Relaxed structures from a DFT study of the intrinsic stacking fault on (111) in a random diamond-cubic Si0.917Ge0.083 alloy

They can include metastable forms and reference structures, such as a clean host or a free molecule. Learned potentials proposed many of the starting structures, and made any amorphous part.

The alloy (Ge12Si132), relaxed in r2SCAN:
144
Lattice="11.5849 -6.6885 0 0 13.3771 0 1.9308 1.1148 18.9581" pbc="T T T"
Si 3.863 4.462 0.344
Si 11.585 -2.252 0.393
Si 7.727 -2.221 0.371
Ge 1.928 1.111 0.38
Si 5.794 1.119 0.374
Si 9.629 1.136 0.394
Si 7.72 4.46 0.383
Si 11.582 4.452 0.376
Si 1.955 7.823 0.396
Si 5.793 7.797 0.378
Si 9.656 7.792 0.368
Si 3.865 11.144 0.381
Si 7.724 -2.191 2.728
Si 11.579 -2.234 2.75
Si 5.792 1.115 2.737
Si 9.653 1.127 2.748
Ge 3.856 4.453 2.738
Si 7.73 4.461 2.743
Si 11.59 4.457 2.738
Si 5.765 7.788 2.73
Si 9.692 7.781 2.722
Si 3.859 11.145 2.74
Si 1.929 1.105 2.776
Si 1.925 7.814 2.751
Si 11.59 -4.462 3.547
Si 5.785 -1.11 3.522
Si 9.656 -1.102 3.532
Si 3.861 2.199 3.547
Si 7.72 2.233 3.532
Si 11.583 2.238 3.534
Si 1.904 5.591 3.543
Si 5.813 5.58 3.546
Si 9.665 5.567 3.533
Si 3.856 8.918 3.539
Ge 7.731 8.916 3.486
Si 1.929 12.253 3.541
Si 11.592 -4.464 5.922
Si 5.758 -1.095 5.896
Si 9.685 -1.089 5.911
Si 3.857 2.229 5.917
Si 7.723 2.234 5.907
Si 11.59 2.237 5.912
Si 1.931 5.578 5.917
Si 5.789 5.564 5.921
Si 9.664 5.563 5.914
Si 3.854 8.919 5.917
Ge 7.724 8.883 5.932
Si 1.926 12.258 5.919
Ge 7.718 -2.192 6.726
Si 11.594 -2.232 6.706
Si 1.937 1.11 6.712
Si 5.788 1.124 6.68
Si 9.66 1.135 6.7
Si 3.856 4.454 6.702
Si 7.728 4.46 6.706
Si 11.588 4.455 6.713
Si 1.926 7.805 6.711
Si 5.756 7.78 6.724
Si 9.689 7.777 6.73
Si 3.853 11.148 6.711
Si 7.698 -2.247 9.128
Si 11.611 -2.247 9.078
Si 1.931 1.11 9.09
Ge 5.795 1.115 9.092
Si 9.663 1.153 9.075
Si 3.857 4.462 9.083
Si 7.732 4.471 9.082
Si 11.59 4.463 9.092
Si 1.928 7.804 9.091
Si 5.779 7.797 9.094
Si 9.661 7.798 9.103
Si 3.853 11.137 9.09
Si 11.592 -4.466 9.882
Si 5.775 -1.144 9.899
Ge 9.661 -1.106 9.886
Si 3.835 2.246 9.894
Si 11.593 2.238 9.884
Si 7.749 2.258 9.889
Si 1.931 5.576 9.878
Si 5.792 5.568 9.854
Si 9.661 5.574 9.885
Si 3.854 8.913 9.888
Si 7.716 8.898 9.881
Si 1.933 12.263 9.884
Si 11.614 -4.474 12.238
Si 5.785 -1.118 12.248
Si 7.731 2.234 12.246
Si 11.586 2.236 12.246
Si 1.917 5.572 12.239
Ge 5.79 5.566 12.249
Si 9.665 5.571 12.243
Si 3.849 8.925 12.249
Si 7.7 8.904 12.239
Si 1.935 12.261 12.245
Si 9.66 -1.084 12.27
Si 3.858 2.224 12.253
Ge 9.656 -3.346 13.044
Si 3.858 -0.003 13.037
Si 7.718 0.004 13.005
Si 11.587 0.012 13.041
Si 1.934 3.346 13.037
Si 5.792 3.309 13.047
Si 9.658 3.346 13.037
Si 3.827 6.7 13.028
Si 7.751 6.692 13.04
Si 11.592 6.683 13.03
Si 1.925 10.04 13.032
Si 5.784 10.033 13.031
Si 9.657 -3.355 15.44
Si 3.854 0.003 15.398
Ge 7.726 0.005 15.4
Si 11.588 0.001 15.4
Si 1.921 3.34 15.397
Si 5.787 3.345 15.405
Si 9.666 3.349 15.396
Si 3.829 6.674 15.377
Si 7.755 6.673 15.393
Si 11.588 6.685 15.393
Si 1.931 10.038 15.392
Si 5.79 10.058 15.387
Si 7.724 -2.253 16.206
Si 11.587 -2.226 16.196
Si 1.924 1.111 16.174
Si 5.768 1.127 16.199
Si 9.683 1.135 16.194
Si 3.848 4.458 16.172
Si 7.732 4.451 16.179
Si 11.59 4.463 16.187
Si 1.927 7.808 16.16
Ge 5.787 7.799 16.173
Si 9.666 7.792 16.2
Si 3.86 11.154 16.184
Si 1.909 1.094 18.528
Si 5.816 1.1 18.548
Si 9.656 1.124 18.55
Si 3.86 4.483 18.529
Si 7.727 4.46 18.54
Si 3.867 11.154 18.548
Si 7.725 -2.235 18.563
Si 11.587 -2.235 18.557
Si 11.579 4.465 18.55
Ge 1.93 7.811 18.554
Si 5.796 7.81 18.566
Si 9.653 7.797 18.559

The alloy (Ge12Si132), relaxed in r2SCAN:
144
Lattice="11.5849 -6.6885 0 0 13.3771 0 -1.9308 1.1148 18.9577" pbc="T T T"
Si 3.862 4.462 0.345
Si 3.868 -2.233 0.389
Si 7.726 -2.221 0.367
Ge 1.928 1.113 0.38
Si 5.796 1.118 0.376
Si 9.628 1.136 0.394
Si -0.002 4.438 0.391
Si 7.719 4.459 0.383
Si 1.953 7.821 0.397
Si 5.794 7.797 0.377
Si 9.653 7.793 0.368
Si -0.005 11.14 0.374
Si 9.689 -5.594 2.723
Si 7.725 -2.19 2.722
Si 5.798 1.115 2.739
Si 9.652 1.127 2.749
Si -0.007 4.455 2.747
Ge 3.857 4.452 2.739
Si 7.731 4.46 2.744
Si 5.768 7.787 2.729
Si 0 11.145 2.735
Si 3.865 -2.231 2.751
Si 1.929 1.107 2.774
Si 1.923 7.81 2.751
Ge 7.729 -4.455 3.493
Si 5.795 -1.107 3.534
Si 9.654 -1.102 3.529
Si 0.002 2.229 3.542
Si 3.866 2.197 3.545
Si 7.722 2.235 3.54
Si 1.902 5.587 3.545
Si 5.815 5.58 3.545
Si 9.663 5.568 3.533
Si -0.004 8.926 3.534
Si 3.857 8.911 3.534
Si 1.926 12.252 3.531
Ge 7.725 -4.46 5.943
Si 5.818 -1.09 5.913
Si 9.663 -1.103 5.909
Si -0.001 2.233 5.916
Si 3.866 2.226 5.913
Si 7.728 2.239 5.917
Si 1.922 5.569 5.921
Si 5.795 5.565 5.92
Si 9.655 5.568 5.914
Si -0.002 8.921 5.913
Si 3.854 8.882 5.907
Si 1.901 12.27 5.902
Si 7.738 -2.193 6.717
Si 1.93 1.118 6.678
Si 5.799 1.132 6.708
Si 9.656 1.121 6.708
Si -0.006 4.457 6.711
Si 3.86 4.454 6.698
Si 7.727 4.462 6.714
Si 1.919 7.797 6.706
Si 5.765 7.779 6.729
Si 9.686 7.783 6.727
Si -0.007 11.144 6.711
Ge 3.86 11.143 6.712
Si 7.751 -2.237 9.085
Ge 1.932 1.113 9.09
Si 9.653 1.116 9.089
Si 5.803 1.153 9.081
Si -0.006 4.461 9.089
Si 3.867 4.469 9.076
Si 7.729 4.467 9.093
Si 1.922 7.8 9.083
Si 5.786 7.8 9.102
Si 9.658 7.796 9.099
Si -0.01 11.136 9.09
Si 3.838 11.122 9.12
Si 1.93 5.57 9.849
Ge 5.795 -1.107 9.887
Si 9.657 -1.108 9.884
Si -0.024 2.244 9.899
Si 7.733 2.241 9.884
Si 3.886 2.257 9.888
Si 5.795 5.574 9.882
Si 9.658 5.572 9.889
Si -0.004 8.912 9.884
Si 3.85 8.898 9.892
Si 7.726 8.912 9.872
Si 1.916 12.229 9.893
Si 7.751 -4.474 12.231
Si 9.642 -1.115 12.243
Si 3.87 2.235 12.245
Si 7.726 2.236 12.246
Ge 1.929 5.567 12.246
Si 5.803 5.572 12.241
Si 9.659 5.572 12.248
Si -0.01 8.924 12.246
Si 3.837 8.904 12.247
Si 1.925 12.258 12.244
Si 5.797 -1.084 12.271
Si -0.002 2.224 12.256
Ge 5.797 -3.347 13.044
Si 9.658 -3.344 13.035
Si 3.857 0.005 13.004
Si 7.725 0.012 13.04
Si 1.932 3.31 13.047
Si 5.798 3.346 13.035
Si 9.652 3.351 13.033
Si -0.031 6.701 13.029
Si 3.891 6.691 13.042
Si 7.731 6.683 13.027
Si 1.922 10.034 13.033
Si 0 13.373 13.037
Si 9.644 -3.349 15.396
Si -0.006 0.003 15.4
Ge 3.864 0.006 15.399
Si 7.726 0 15.399
Si 1.927 3.346 15.406
Si 5.805 3.349 15.394
Si 9.657 3.35 15.393
Si -0.032 6.675 15.377
Si 3.893 6.672 15.394
Si 7.726 6.686 15.39
Si 5.796 10.021 15.44
Si 1.928 10.058 15.388
Si 7.724 -2.227 16.195
Si 1.906 1.127 16.201
Si 5.821 1.136 16.192
Si 9.649 1.12 16.159
Si 3.87 4.45 16.181
Si -0.015 4.459 16.171
Si 7.728 4.463 16.184
Ge 1.925 7.8 16.175
Si 5.804 7.791 16.199
Si 9.647 7.8 16.173
Si 3.861 11.125 16.205
Si -0.001 11.154 16.188
Si 5.794 1.124 18.547
Si -0.004 4.483 18.528
Si 3.864 4.459 18.541
Si 7.715 4.464 18.547
Si 9.63 7.783 18.528
Si 7.724 -2.235 18.555
Si 1.954 1.1 18.551
Ge 9.651 1.123 18.553
Si 1.934 7.81 18.568
Si 5.79 7.796 18.558
Si 3.862 11.142 18.562
Si 0.005 11.154 18.552

The alloy (Ge12Si132), relaxed in r2SCAN:
144
Lattice="11.5849 -6.6885 0 0 13.3771 0 0 -2.2295 18.9581" pbc="T T T"
Si 3.861 4.46 0.345
Si 9.655 -5.584 0.371
Si 11.583 -2.252 0.392
Si 3.867 -2.232 0.381
Si 7.726 -2.221 0.366
Ge 1.93 1.112 0.38
Si 5.795 1.118 0.376
Si 9.628 1.135 0.394
Si 7.72 4.457 0.381
Si 11.581 4.451 0.376
Si 1.952 7.821 0.394
Si 5.795 7.797 0.384
Si 9.692 -5.594 2.726
Si 3.861 -2.229 2.741
Si 7.726 -2.189 2.72
Si 11.578 -2.233 2.749
Si 5.795 1.114 2.739
Si 9.651 1.126 2.749
Ge 3.854 4.449 2.739
Si 7.732 4.457 2.741
Si 1.92 7.812 2.747
Si 5.768 7.789 2.738
Si 0.003 11.145 2.737
Si 1.931 1.108 2.775
Ge 7.733 -4.453 3.495
Si 1.927 -1.122 3.535
Si 5.792 -1.11 3.524
Si 9.655 -1.103 3.53
Si 0.007 2.229 3.546
Si 7.72 2.232 3.541
Si 11.579 2.237 3.535
Si 1.902 5.59 3.544
Si 5.814 5.574 3.538
Si 9.663 5.566 3.531
Si 3.85 8.918 3.53
Si 3.865 2.195 3.553
Ge 7.755 -4.439 5.945
Si 1.925 -1.115 5.911
Si 5.791 -1.105 5.901
Si 9.663 -1.1 5.91
Si 0.013 2.23 5.921
Si 3.862 2.219 5.926
Si 7.724 2.228 5.918
Si 11.578 2.232 5.914
Si 5.791 5.534 5.907
Si 1.923 5.577 5.918
Si 9.661 5.563 5.911
Si 3.824 8.931 5.901
Si 9.699 -5.598 6.721
Si 3.859 -2.222 6.677
Si 7.729 -2.175 6.718
Si 11.582 -2.229 6.714
Si 1.933 1.109 6.711
Si 5.796 1.116 6.709
Si 9.656 1.121 6.709
Si 3.852 4.449 6.699
Si 7.729 4.454 6.713
Si 1.915 7.805 6.71
Ge 5.755 7.782 6.729
Si 0.004 11.142 6.71
Si 9.688 -5.596 9.088
Ge 3.864 -2.229 9.09
Si 7.732 -2.184 9.087
Si 11.581 -2.23 9.093
Si 1.929 1.116 9.089
Si 5.801 1.126 9.084
Si 9.659 1.122 9.09
Si 3.853 4.456 9.078
Si 7.725 4.46 9.093
Si 1.918 7.794 9.089
Si 5.761 7.776 9.131
Si -0.001 11.143 9.089
Ge 7.729 -4.453 9.876
Si 1.905 -1.101 9.895
Si 5.815 -1.085 9.895
Si 9.665 -1.102 9.888
Si 0.005 2.232 9.884
Si 3.863 2.228 9.85
Si 7.729 2.234 9.88
Si 5.784 5.55 9.889
Si 1.926 5.568 9.881
Si 9.659 5.562 9.883
Si 0.001 8.92 9.884
Si 3.842 8.888 9.898
Si 11.573 -4.46 12.244
Si 5.799 -1.109 12.25
Si 9.657 -1.106 12.248
Ge 3.86 2.225 12.246
Si 7.734 2.23 12.24
Si 1.921 5.581 12.244
Si 5.769 5.558 12.245
Si 9.682 5.557 12.239
Si 0.004 8.918 12.245
Si 3.854 8.916 12.248
Si 7.729 -4.429 12.263
Si 1.927 -1.121 12.254
Si 5.788 -3.34 13.004
Si 9.655 -3.332 13.038
Si 0.004 0.001 13.037
Si 3.86 -0.032 13.047
Si 7.728 0.005 13.035
Si 11.583 0.009 13.031
Si 5.821 3.348 13.043
Si 9.662 3.339 13.032
Si 1.899 3.359 13.03
Si 3.853 6.69 13.032
Ge 7.726 6.688 13.043
Si 1.928 10.03 13.038
Si 11.575 -6.693 15.397
Ge 5.796 -3.339 15.399
Si 9.655 -3.344 15.398
Si 3.856 0.002 15.405
Si 7.735 0.007 15.395
Si 1.899 3.332 15.378
Si 5.824 3.329 15.395
Si 9.657 3.341 15.394
Si 0.003 6.695 15.391
Si 3.859 6.714 15.387
Si 7.726 6.678 15.44
Si 1.923 10.037 15.4
Si 9.655 -5.572 16.195
Si 3.837 -2.218 16.198
Si 7.752 -2.208 16.192
Si 11.58 -2.225 16.157
Si 1.916 1.114 16.171
Si 5.8 1.105 16.18
Si 9.66 1.117 16.185
Si 7.735 4.447 16.201
Ge 3.857 4.455 16.177
Si 11.578 4.455 16.176
Si 1.93 7.809 16.186
Si 5.792 7.779 16.206
Si 3.885 -2.245 18.548
Si 7.724 -2.221 18.548
Si 1.927 1.138 18.528
Si 5.795 1.113 18.54
Si 9.648 1.118 18.548
Si 11.562 4.438 18.53
Si 1.936 7.808 18.549
Si 9.656 -5.581 18.555
Ge 11.581 -2.224 18.552
Si 3.866 4.465 18.57
Si 7.722 4.451 18.561
Si 5.793 7.796 18.562

The alloy (Ge12Si132), relaxed in r2SCAN:
144
Lattice="11.5849 -6.6885 0 0 13.3771 0 -1.9308 1.1148 18.9586" pbc="T T T"
Si 3.866 -2.232 0.39
Si 7.726 -2.221 0.37
Ge 1.928 1.113 0.389
Si 5.795 1.119 0.38
Si 9.626 1.135 0.401
Si -0.001 4.437 0.398
Si 3.862 4.464 0.351
Si 7.719 4.458 0.388
Si 1.953 7.822 0.4
Si 5.793 7.798 0.386
Si 9.657 7.791 0.37
Si -0.005 11.14 0.379
Si 9.693 -5.596 2.724
Si 7.725 -2.191 2.725
Si 5.794 1.115 2.743
Ge 3.856 4.457 2.745
Si 7.73 4.459 2.748
Si 5.767 7.79 2.739
Si -0.001 11.144 2.741
Si 3.86 -2.229 2.752
Si 1.929 1.107 2.785
Si 9.649 1.125 2.757
Si -0.006 4.455 2.755
Si 1.92 7.813 2.754
Ge 7.735 -4.457 3.487
Si 5.793 -1.109 3.528
Si 9.654 -1.107 3.53
Si 0.004 2.229 3.547
Si 3.865 2.203 3.546
Si 7.719 2.234 3.54
Si 1.902 5.591 3.546
Si 5.816 5.58 3.546
Si 9.662 5.567 3.533
Si -0.007 8.925 3.536
Si 3.851 8.917 3.534
Si 1.924 12.251 3.536
Ge 7.759 -4.477 5.917
Si 5.795 -1.078 5.886
Si 9.658 -1.108 5.892
Si 0.009 2.227 5.905
Si 3.864 2.237 5.896
Si 7.725 2.238 5.899
Si 1.923 5.573 5.903
Si 5.795 5.568 5.902
Si 9.664 5.563 5.896
Si -0.007 8.919 5.896
Si 3.826 8.901 5.889
Si 1.924 12.255 5.893
Si 3.851 0.01 6.648
Si 9.695 -3.323 6.71
Si 7.732 0.012 6.682
Si 1.934 3.343 6.683
Si 5.792 3.341 6.692
Si 9.656 3.341 6.691
Si 7.733 6.644 6.708
Si -0.003 6.695 6.688
Si 3.859 6.682 6.684
Si 1.917 10.029 6.69
Ge 5.761 10.047 6.707
Si -0.001 13.375 6.692
Si 9.663 -3.34 9.082
Ge 3.83 0.018 9.054
Si 7.761 0.017 9.056
Si 9.657 3.347 9.071
Si 1.924 3.353 9.062
Si 5.797 3.35 9.071
Si 0.001 6.693 9.067
Si 3.864 6.685 9.063
Si 7.728 6.673 9.079
Si 1.923 10.024 9.069
Si 5.791 9.994 9.11
Si -0.016 13.378 9.071
Si 1.93 5.578 9.832
Ge 5.825 -1.122 9.883
Si 9.666 -1.112 9.867
Si 0.005 2.229 9.872
Si 7.729 2.236 9.866
Si 3.856 2.273 9.872
Si 5.793 5.576 9.866
Si 9.653 5.569 9.873
Si -0.004 8.916 9.867
Si 3.847 8.905 9.874
Si 7.738 8.901 9.863
Si 1.891 12.246 9.867
Si 7.753 -4.477 12.239
Si 9.64 -1.114 12.245
Si 3.863 2.236 12.246
Si 7.724 2.236 12.247
Ge 1.927 5.569 12.246
Si 5.802 5.575 12.243
Si -0.012 8.925 12.248
Si 3.836 8.906 12.248
Si 1.924 12.259 12.239
Si 5.798 -1.084 12.28
Si 0.004 2.22 12.252
Si 9.659 5.572 12.251
Si 9.662 -3.345 13.037
Si 3.854 0.006 13.008
Si 7.725 0.013 13.049
Si 5.794 3.347 13.037
Si 9.649 3.351 13.039
Si -0.034 6.702 13.036
Si 3.888 6.693 13.047
Si 7.731 6.681 13.039
Si 1.92 10.036 13.037
Si 0 13.372 13.043
Ge 5.796 -3.348 13.054
Si 1.93 3.312 13.055
Si 9.647 -3.35 15.399
Si -0.006 0.002 15.404
Ge 3.863 0.006 15.403
Si 7.727 0.001 15.406
Si 1.926 3.347 15.412
Si 5.804 3.349 15.397
Si 9.656 3.349 15.399
Si -0.032 6.676 15.384
Si 3.893 6.673 15.399
Si 7.726 6.684 15.4
Si 5.797 10.02 15.449
Si 1.928 10.06 15.392
Si 7.728 -2.228 16.199
Si 1.906 1.127 16.206
Si 5.821 1.136 16.196
Si 9.65 1.119 16.166
Si -0.014 4.459 16.179
Si 3.87 4.45 16.185
Si 7.728 4.461 16.191
Ge 1.926 7.801 16.18
Si 5.804 7.79 16.207
Si 9.649 7.799 16.178
Si 3.862 11.124 16.21
Si -0.001 11.153 16.192
Si -0.002 4.483 18.536
Si 3.864 4.459 18.545
Si 9.634 7.782 18.532
Si 7.727 -2.236 18.56
Si 1.954 1.1 18.555
Si 5.793 1.124 18.552
Ge 9.651 1.121 18.56
Si 7.715 4.462 18.554
Si 1.935 7.811 18.572
Si 5.791 7.795 18.566
Si 3.862 11.142 18.567
Si 0.005 11.154 18.556

The alloy (Ge12Si132), relaxed in r2SCAN:
144
Lattice="11.5849 -6.6885 0 0 13.3771 0 0 -2.2295 18.9578" pbc="T T T"
Si 9.656 -5.586 0.373
Si 3.867 -2.233 0.388
Si 7.727 -2.222 0.371
Ge 1.93 1.111 0.387
Si 5.794 1.12 0.377
Si 9.627 1.135 0.401
Si -0.001 4.436 0.399
Si 3.862 4.463 0.352
Si 7.719 4.457 0.389
Si 11.581 4.45 0.38
Si 1.953 7.821 0.399
Si 5.794 7.797 0.388
Si 9.693 -5.596 2.727
Si 3.861 -2.231 2.749
Si 7.727 -2.193 2.726
Si 5.794 1.116 2.74
Ge 3.856 4.454 2.746
Si 5.767 7.789 2.741
Si 0.001 11.143 2.742
Si 11.579 -2.235 2.756
Si 1.931 1.105 2.783
Si 9.65 1.124 2.756
Si 7.73 4.457 2.751
Si 1.92 7.811 2.753
Ge 7.734 -4.458 3.494
Si 1.926 -1.126 3.536
Si 5.793 -1.108 3.519
Si 9.654 -1.105 3.532
Si 0.007 2.227 3.546
Si 3.865 2.201 3.549
Si 7.719 2.231 3.541
Si 11.579 2.235 3.536
Si 1.903 5.59 3.546
Si 5.814 5.58 3.546
Si 9.663 5.566 3.533
Si 3.85 8.916 3.534
Ge 7.757 -4.475 5.927
Si 1.926 -1.122 5.893
Si 5.795 -1.075 5.874
Si 9.658 -1.105 5.895
Si 0.012 2.227 5.903
Si 3.864 2.235 5.901
Si 7.724 2.234 5.9
Si 11.578 2.229 5.897
Si 1.923 5.574 5.902
Si 5.791 5.569 5.902
Si 9.665 5.562 5.897
Si 3.823 8.902 5.889
Ge 5.755 -3.321 6.702
Si 9.7 -3.32 6.704
Si 0.002 -0.002 6.692
Si 3.855 0.005 6.651
Si 7.727 0.007 6.69
Si 1.935 3.347 6.686
Si 5.794 3.342 6.689
Si 9.656 3.339 6.689
Si 7.732 6.64 6.709
Si -0.001 6.695 6.693
Si 3.856 6.683 6.689
Si 1.914 10.03 6.691
Si 11.577 -6.691 9.071
Si 5.763 -3.327 9.103
Si 9.692 -3.321 9.07
Ge 3.856 -0.001 9.061
Si 7.732 -0.004 9.07
Si 5.798 3.346 9.065
Si 9.655 3.336 9.068
Si 1.93 3.355 9.066
Si 7.725 6.645 9.078
Si 0.003 6.695 9.073
Si 3.861 6.691 9.068
Si 1.917 10.027 9.07
Si 3.862 2.26 9.843
Ge 7.733 -4.462 9.859
Si 1.902 -1.132 9.877
Si 5.814 -1.113 9.885
Si 9.666 -1.104 9.872
Si 0.011 2.228 9.866
Si 7.724 2.226 9.861
Si 11.581 2.227 9.867
Si 1.93 5.58 9.864
Si 5.784 5.567 9.866
Si 9.66 5.558 9.867
Si 3.845 8.918 9.868
Si 11.574 -4.462 12.243
Si 7.734 2.229 12.239
Si 1.92 5.582 12.245
Si 5.769 5.565 12.241
Si 9.682 5.556 12.241
Si 0.002 8.917 12.246
Si 3.855 8.916 12.241
Si 7.728 -4.433 12.264
Si 1.928 -1.127 12.253
Si 5.799 -1.111 12.256
Si 9.656 -1.107 12.251
Ge 3.86 2.229 12.252
Si 5.788 -3.343 13.012
Si 9.654 -3.335 13.042
Si 0.006 -0.001 13.041
Si 3.859 -0.033 13.05
Si 7.727 0.004 13.042
Si 11.582 0.008 13.038
Si 9.661 3.337 13.038
Si 1.897 3.359 13.037
Si 5.823 3.353 13.045
Si 3.853 6.692 13.034
Si 1.929 10.026 13.043
Ge 7.727 6.686 13.054
Si 11.576 -6.693 15.402
Ge 5.796 -3.341 15.406
Si 9.655 -3.344 15.401
Si 3.856 0.003 15.408
Si 7.735 0.007 15.401
Si 1.898 3.333 15.384
Si 5.825 3.331 15.397
Si 9.657 3.34 15.4
Si 0.002 6.694 15.398
Si 3.859 6.715 15.39
Si 7.727 6.677 15.449
Si 1.924 10.035 15.404
Si 9.657 -5.571 16.2
Si 3.837 -2.217 16.202
Si 7.752 -2.207 16.197
Si 11.579 -2.224 16.164
Si 1.916 1.116 16.178
Si 5.8 1.108 16.183
Si 9.659 1.119 16.192
Si 7.735 4.448 16.208
Ge 3.857 4.458 16.179
Si 11.579 4.456 16.179
Si 1.93 7.81 16.191
Si 5.792 7.78 16.212
Si 1.928 1.139 18.535
Si 5.794 1.117 18.543
Si 11.563 4.438 18.533
Si 9.657 -5.58 18.56
Si 3.885 -2.244 18.552
Si 7.724 -2.22 18.552
Ge 11.581 -2.223 18.558
Si 9.646 1.119 18.555
Si 3.865 4.467 18.573
Si 7.721 4.452 18.567
Si 1.936 7.809 18.554
Si 5.793 7.797 18.568

The alloy (Ge12Si132), relaxed in r2SCAN:
144
Lattice="11.5849 -6.6885 0 0 13.3771 0 1.9308 1.1148 18.9584" pbc="T T T"
Si 11.584 -2.252 0.401
Si 7.727 -2.22 0.371
Ge 1.929 1.112 0.388
Si 5.795 1.12 0.378
Si 9.628 1.135 0.405
Si 3.863 4.464 0.35
Si 7.719 4.459 0.389
Si 11.581 4.451 0.377
Si 1.953 7.822 0.398
Si 5.793 7.798 0.386
Si 9.657 7.792 0.371
Si 3.866 11.144 0.387
Si 7.727 -2.191 2.726
Si 5.795 1.116 2.741
Ge 3.859 4.455 2.745
Si 7.731 4.459 2.75
Si 11.587 4.457 2.739
Si 5.767 7.79 2.739
Si 9.694 7.782 2.725
Si 3.861 11.147 2.748
Si 11.579 -2.233 2.758
Si 1.931 1.107 2.784
Si 9.651 1.124 2.761
Si 1.922 7.813 2.753
Si 11.591 -4.46 3.549
Si 5.792 -1.109 3.52
Si 9.654 -1.106 3.54
Si 3.864 2.201 3.547
Si 7.719 2.233 3.54
Si 11.581 2.238 3.534
Si 1.905 5.59 3.543
Si 5.815 5.581 3.548
Si 9.664 5.566 3.532
Si 3.852 8.918 3.535
Ge 7.734 8.92 3.486
Si 1.926 12.251 3.537
Si 11.596 -4.463 5.907
Si 5.791 -1.077 5.876
Si 9.656 -1.108 5.905
Si 3.862 2.235 5.898
Si 7.722 2.237 5.898
Si 11.58 2.232 5.895
Si 1.925 5.574 5.899
Si 5.792 5.569 5.905
Si 9.665 5.562 5.895
Si 3.826 8.904 5.89
Ge 7.756 8.901 5.915
Si 1.927 12.255 5.894
Si 9.694 -3.33 6.711
Si 3.853 0.008 6.654
Si 7.721 0.011 6.684
Si 11.588 0.009 6.683
Si 1.936 3.346 6.687
Si 5.79 3.34 6.689
Si 9.655 3.339 6.688
Si 7.734 6.645 6.704
Si 3.856 6.685 6.687
Si 11.587 6.683 6.692
Si 1.918 10.031 6.694
Ge 5.76 10.053 6.706
Si 9.663 -3.375 9.079
Ge 3.854 0.001 9.066
Si 7.702 0.017 9.059
Si 11.614 0.02 9.056
Si 9.654 3.341 9.068
Si 1.929 3.353 9.067
Si 5.79 3.352 9.066
Si 3.864 6.694 9.067
Si 7.727 6.675 9.074
Si 11.579 6.679 9.07
Si 1.928 10.029 9.074
Si 5.791 10.03 9.112
Si 5.792 5.576 9.839
Si 11.598 -4.472 9.866
Si 5.81 -1.122 9.879
Ge 9.662 -1.109 9.866
Si 7.717 2.239 9.862
Si 11.586 2.233 9.867
Si 3.861 2.262 9.876
Si 1.936 5.58 9.86
Si 9.653 5.567 9.867
Si 3.856 8.918 9.878
Si 7.724 8.902 9.864
Si 1.903 12.245 9.877
Si 11.616 -4.477 12.241
Si 5.795 -1.112 12.247
Si 7.725 2.231 12.242
Si 11.585 2.234 12.247
Si 1.916 5.574 12.24
Si 9.666 5.572 12.244
Si 7.706 8.906 12.24
Si 9.657 -1.085 12.269
Si 3.862 2.227 12.253
Ge 5.789 5.569 12.251
Si 3.848 8.925 12.256
Si 1.931 12.258 12.252
Si 3.862 -0.003 13.035
Si 7.721 0.007 13.019
Si 11.584 0.011 13.044
Si 1.937 3.346 13.04
Si 9.655 3.345 13.036
Si 3.826 6.701 13.038
Si 7.753 6.694 13.045
Si 11.592 6.681 13.042
Si 1.923 10.039 13.042
Si 5.787 10.036 13.032
Ge 9.66 -3.346 13.053
Si 5.793 3.311 13.055
Si 9.658 -3.355 15.448
Si 3.855 0.003 15.398
Ge 7.728 0.006 15.411
Si 11.586 0 15.403
Si 1.922 3.339 15.4
Si 5.788 3.347 15.412
Si 9.664 3.348 15.396
Si 3.828 6.674 15.385
Si 7.754 6.674 15.397
Si 11.586 6.684 15.402
Si 1.93 10.037 15.401
Si 5.791 10.059 15.388
Si 7.723 -2.254 16.211
Si 11.588 -2.227 16.201
Si 1.925 1.11 16.177
Si 5.766 1.126 16.204
Si 9.684 1.137 16.2
Si 3.847 4.458 16.18
Si 7.731 4.451 16.184
Si 11.586 4.461 16.192
Si 1.924 7.806 16.166
Ge 5.786 7.8 16.178
Si 9.664 7.791 16.207
Si 3.86 11.153 16.187
Si 1.91 1.094 18.531
Si 3.858 4.482 18.537
Si 7.725 4.46 18.544
Si 7.724 -2.236 18.568
Si 11.588 -2.236 18.561
Si 5.814 1.1 18.554
Si 9.656 1.125 18.555
Si 11.576 4.462 18.556
Ge 1.926 7.809 18.561
Si 5.795 7.81 18.571
Si 9.651 7.796 18.566
Si 3.866 11.153 18.551
